Relaxed structures: Au(001) on YTaO4(−111) (M′-fergusonite structure)

The metal film is strained to fit the substrate, and the learned potential PET-MAD placed it. DFT then relaxed the substrate's upper half and the film's two nearest planes, with the rest of the film rigid.

The interface (64 Au, 72 O, 18 Ta and 18 Y atoms), relaxed in r2SCAN+rVV10:
172
Lattice="6.9272 0 0 3.0393 20.0089 0 0 0 27.9756" pbc="T T F"
O 5.484 6.025 5.5
O 8.806 12.694 5.5
O 5.201 19.364 5.5
O 4.481 2.156 5.817
O 7.803 8.826 5.817
O 4.198 15.495 5.817
O 2.38 6.428 5.918
O 5.703 13.097 5.918
O 9.025 19.767 5.918
O 7.283 2.596 6.27
O 3.678 9.265 6.27
O 7 15.935 6.27
Y 2.456 1.751 6.638
O 2.725 4.014 6.606
Ta 4.143 5.379 6.612
Y 5.778 8.42 6.638
O 6.047 10.684 6.606
Ta 7.465 12.049 6.612
Y 9.1 15.09 6.638
O 9.369 17.353 6.606
Ta 3.86 18.719 6.612
Y 7.542 4.918 6.705
Y 3.937 11.588 6.705
Y 7.259 18.258 6.705
Ta 5.84 1.455 6.784
Ta 2.235 8.125 6.784
Ta 5.557 14.794 6.784
O 5.454 4.443 7.593
O 1.849 11.113 7.593
O 5.171 17.782 7.593
O 0.782 0.295 7.666
O 4.092 0.344 7.735
O 4.104 6.965 7.666
O 7.414 7.014 7.735
O 7.426 13.635 7.666
O 3.809 13.684 7.735
O 5.765 1.886 8.756
O 2.16 8.555 8.756
O 5.482 15.225 8.756
O 2.425 2.093 8.892
O 0.94 4.472 8.924
O 5.747 8.762 8.892
O 4.262 11.142 8.924
O 9.069 15.432 8.892
O 7.584 17.812 8.924
O 3.652 4.917 9.601
O 6.974 11.587 9.601
O 3.369 18.257 9.601
Ta 4.082 0.858 9.661
Ta 7.404 7.528 9.661
Ta 3.799 14.197 9.661
Y 5.743 4.022 9.783
Y 2.138 10.692 9.783
Y 5.46 17.361 9.783
Y 0.618 0.554 9.878
Y 3.941 7.223 9.878
Y 7.263 13.893 9.878
Ta 2.28 3.721 10.014
Ta 5.602 10.389 10.008
Ta 8.923 17.059 10.007
O 6.038 6.33 10.098
O 2.435 12.998 10.07
O 5.756 19.668 10.067
O 5.438 0.111 10.731
O 1.822 6.773 10.729
O 5.152 13.445 10.728
O 3.938 2.498 10.772
O 7.267 9.167 10.77
O 3.663 15.844 10.769
O 0.579 2.669 10.882
O 3.897 9.332 10.873
O 7.208 16.009 10.873
O 2.219 4.221 11.931
O 5.539 10.88 11.918
O 8.844 17.556 11.914
O 5.64 4.304 11.997
O 2.042 10.999 12.019
O 5.375 17.681 12.043
O 0.94 0.13 12.145
O 4.212 6.756 12.114
O 7.582 13.454 12.124
Ta 0.481 3.113 12.822
Ta 3.804 9.775 12.815
Ta 7.11 16.456 12.811
O 3.619 0.531 12.967
Y 3.891 2.812 13.047
Y 2.109 6.316 12.996
O 6.933 7.194 12.984
Y 5.459 12.972 12.982
O 3.338 13.87 12.965
Y 3.599 16.169 13.049
Y 8.776 19.635 12.977
Ta 5.533 5.866 13.09
Y 7.204 9.5 13.05
Ta 1.947 12.548 13.145
Ta 5.245 19.231 13.188
O 5.987 1.961 13.312
O 2.369 8.631 13.281
O 5.699 15.299 13.291
O 1.833 2.395 13.824
O 7.28 4.786 13.78
O 5.149 9.009 13.79
O 3.716 11.445 13.772
O 8.467 15.703 13.797
O 7.028 18.12 13.807
O 7.33 11.709 14.023
O 3.69 18.351 14.023
O 4.122 5.017 14.09
Au 2.579 0.269 15.992
Au 5.302 1.53 16.129
Au 5.431 7.799 16.105
Au 2.766 12.896 16.09
Au 1.221 2.775 16.226
Au 3.957 3.984 16.218
Au 6.949 5.425 16.192
Au 2.665 6.647 16.207
Au 8.193 9.054 16.2
Au 3.987 10.321 16.246
Au 6.748 11.524 16.209
Au 5.462 14.062 16.16
Au 8.334 15.304 16.154
Au 6.978 17.829 16.211
Au 9.827 19.166 16.199
Au 4.211 16.531 16.269
Au 6.101 3.467 18.105
Au 4.762 5.95 18.116
Au 1.997 10.993 18.148
Au 7.597 13.462 18.122
Au 9.056 17.223 18.135
Au 0.518 0.963 18.191
Au 3.303 2.156 18.159
Au 1.975 4.695 18.178
Au 7.51 7.217 18.212
Au 3.401 8.464 18.203
Au 6.143 9.694 18.16
Au 4.81 12.208 18.178
Au 3.436 14.697 18.208
Au 6.303 15.954 18.162
Au 4.942 18.483 18.172
Au 7.714 19.704 18.155
Au 2.6 0.332 20.162
Au 5.388 1.583 20.162
Au 1.248 2.833 20.162
Au 4.036 4.084 20.162
Au 6.823 5.334 20.162
Au 2.684 6.585 20.162
Au 5.471 7.835 20.162
Au 8.259 9.086 20.162
Au 4.12 10.336 20.162
Au 6.907 11.587 20.162
Au 2.768 12.838 20.162
Au 5.555 14.088 20.162
Au 8.343 15.339 20.162
Au 4.203 16.589 20.162
Au 6.991 17.84 20.162
Au 9.779 19.09 20.162
Au 0.53 0.957 22.212
Au 3.318 2.208 22.212
Au 6.106 3.458 22.212
Au 1.966 4.709 22.212
Au 4.754 5.959 22.212
Au 7.541 7.21 22.212
Au 3.402 8.461 22.212
Au 6.189 9.711 22.212
Au 2.05 10.962 22.212
Au 4.838 12.212 22.212
Au 7.625 13.463 22.212
Au 3.486 14.713 22.212
Au 6.273 15.964 22.212
Au 9.061 17.214 22.212
Au 4.921 18.465 22.212
Au 7.709 19.716 22.212

The substrate's slab alone (72 O, 18 Ta and 18 Y atoms), relaxed in r2SCAN+rVV10:
108
Lattice="6.9272 0 0 3.0393 20.0089 0 0 0 27.9756" pbc="T T F"
O 5.484 6.025 5.5
O 8.806 12.694 5.5
O 5.201 19.364 5.5
O 4.481 2.156 5.817
O 7.803 8.826 5.817
O 4.198 15.495 5.817
O 2.38 6.428 5.918
O 5.703 13.097 5.918
O 9.025 19.767 5.918
O 7.283 2.596 6.27
O 3.678 9.265 6.27
O 7 15.935 6.27
Y 2.456 1.751 6.638
O 2.725 4.014 6.606
Ta 4.143 5.379 6.612
Y 5.778 8.42 6.638
O 6.047 10.684 6.606
Ta 7.465 12.049 6.612
Y 9.1 15.09 6.638
O 9.369 17.353 6.606
Ta 3.86 18.719 6.612
Y 7.542 4.918 6.705
Y 3.937 11.588 6.705
Y 7.259 18.258 6.705
Ta 5.84 1.455 6.784
Ta 2.235 8.125 6.784
Ta 5.557 14.794 6.784
O 5.454 4.443 7.593
O 1.849 11.113 7.593
O 5.171 17.782 7.593
O 0.782 0.295 7.666
O 4.092 0.344 7.735
O 4.104 6.965 7.666
O 7.414 7.014 7.735
O 7.426 13.635 7.666
O 3.809 13.684 7.735
O 5.765 1.886 8.756
O 2.16 8.555 8.756
O 5.482 15.225 8.756
O 2.425 2.093 8.892
O 0.94 4.472 8.924
O 5.747 8.762 8.892
O 4.262 11.142 8.924
O 9.069 15.432 8.892
O 7.584 17.812 8.924
O 3.652 4.917 9.601
O 6.974 11.587 9.601
O 3.369 18.257 9.601
Ta 4.082 0.858 9.661
Ta 7.404 7.528 9.661
Ta 3.799 14.197 9.661
Y 5.743 4.022 9.783
Y 2.138 10.692 9.783
Y 5.46 17.361 9.783
Y 0.618 0.554 9.878
Y 3.941 7.223 9.878
Y 7.263 13.893 9.878
Ta 2.275 3.72 10.025
Ta 5.598 10.389 10.025
Ta 8.92 17.059 10.025
O 6.051 6.323 10.116
O 2.446 12.993 10.116
O 5.768 19.663 10.116
O 5.428 0.114 10.74
O 1.823 6.783 10.74
O 5.145 13.453 10.74
O 3.928 2.483 10.773
O 7.251 9.153 10.773
O 3.645 15.823 10.773
O 0.595 2.693 10.913
O 3.917 9.363 10.913
O 7.24 16.033 10.913
O 2.27 4.237 11.939
O 5.592 10.907 11.939
O 8.915 17.577 11.939
O 5.572 4.272 12
O 1.967 10.942 12
O 5.289 17.611 12
O 0.898 0.139 12.072
O 4.221 6.809 12.072
O 7.543 13.478 12.072
Ta 0.514 3.12 12.888
Ta 3.836 9.79 12.888
Ta 7.158 16.459 12.888
Y 3.903 2.825 13.032
Ta 5.536 5.868 13.042
Y 2.139 6.333 12.963
Y 7.226 9.495 13.032
Ta 1.931 12.538 13.042
Y 5.461 13.002 12.963
Y 3.62 16.165 13.032
Ta 5.253 19.208 13.042
Y 8.783 19.672 12.963
O 3.633 0.563 13.063
O 6.956 7.233 13.063
O 3.35 13.903 13.063
O 6.001 1.981 13.407
O 2.396 8.65 13.407
O 5.718 15.32 13.407
O 7.298 4.819 13.746
O 3.693 11.489 13.746
O 7.015 18.158 13.746
O 1.877 2.423 13.852
O 5.199 9.093 13.852
O 8.521 15.763 13.852
O 4.201 5.227 14.163
O 7.524 11.896 14.163
O 3.918 18.566 14.163

The strained film alone (64 Au atoms), relaxed in r2SCAN+rVV10:
64
Lattice="6.9272 0 0 3.0393 20.0089 0 0 0 27.9756" pbc="T T F"
Au 2.554 0.323 16.485
Au 5.341 1.574 16.485
Au 1.202 2.825 16.485
Au 3.99 4.075 16.485
Au 6.777 5.326 16.485
Au 2.638 6.576 16.485
Au 5.425 7.827 16.485
Au 8.213 9.077 16.485
Au 4.074 10.328 16.485
Au 6.861 11.578 16.485
Au 2.722 12.829 16.485
Au 5.509 14.079 16.485
Au 8.297 15.33 16.485
Au 4.157 16.581 16.485
Au 6.945 17.831 16.485
Au 9.733 19.082 16.485
Au 0.485 0.95 18.459
Au 3.273 2.201 18.459
Au 6.061 3.451 18.459
Au 1.921 4.702 18.459
Au 4.709 5.952 18.459
Au 7.496 7.203 18.459
Au 3.357 8.454 18.459
Au 6.145 9.704 18.459
Au 2.005 10.955 18.459
Au 4.793 12.205 18.459
Au 7.58 13.456 18.459
Au 3.441 14.706 18.459
Au 6.229 15.957 18.459
Au 9.016 17.207 18.459
Au 4.877 18.458 18.459
Au 7.664 19.709 18.459
Au 2.559 0.329 20.444
Au 5.347 1.579 20.444
Au 1.207 2.83 20.444
Au 3.995 4.081 20.444
Au 6.782 5.331 20.444
Au 2.643 6.582 20.444
Au 5.431 7.832 20.444
Au 8.218 9.083 20.444
Au 4.079 10.333 20.444
Au 6.866 11.584 20.444
Au 2.727 12.834 20.444
Au 5.514 14.085 20.444
Au 8.302 15.336 20.444
Au 4.163 16.586 20.444
Au 6.95 17.837 20.444
Au 9.738 19.087 20.444
Au 0.489 0.954 22.494
Au 3.277 2.205 22.494
Au 6.065 3.455 22.494
Au 1.925 4.706 22.494
Au 4.713 5.956 22.494
Au 7.5 7.207 22.494
Au 3.361 8.457 22.494
Au 6.149 9.708 22.494
Au 2.009 10.959 22.494
Au 4.797 12.209 22.494
Au 7.584 13.46 22.494
Au 3.445 14.71 22.494
Au 6.232 15.961 22.494
Au 9.02 17.211 22.494
Au 4.88 18.462 22.494
Au 7.668 19.713 22.494
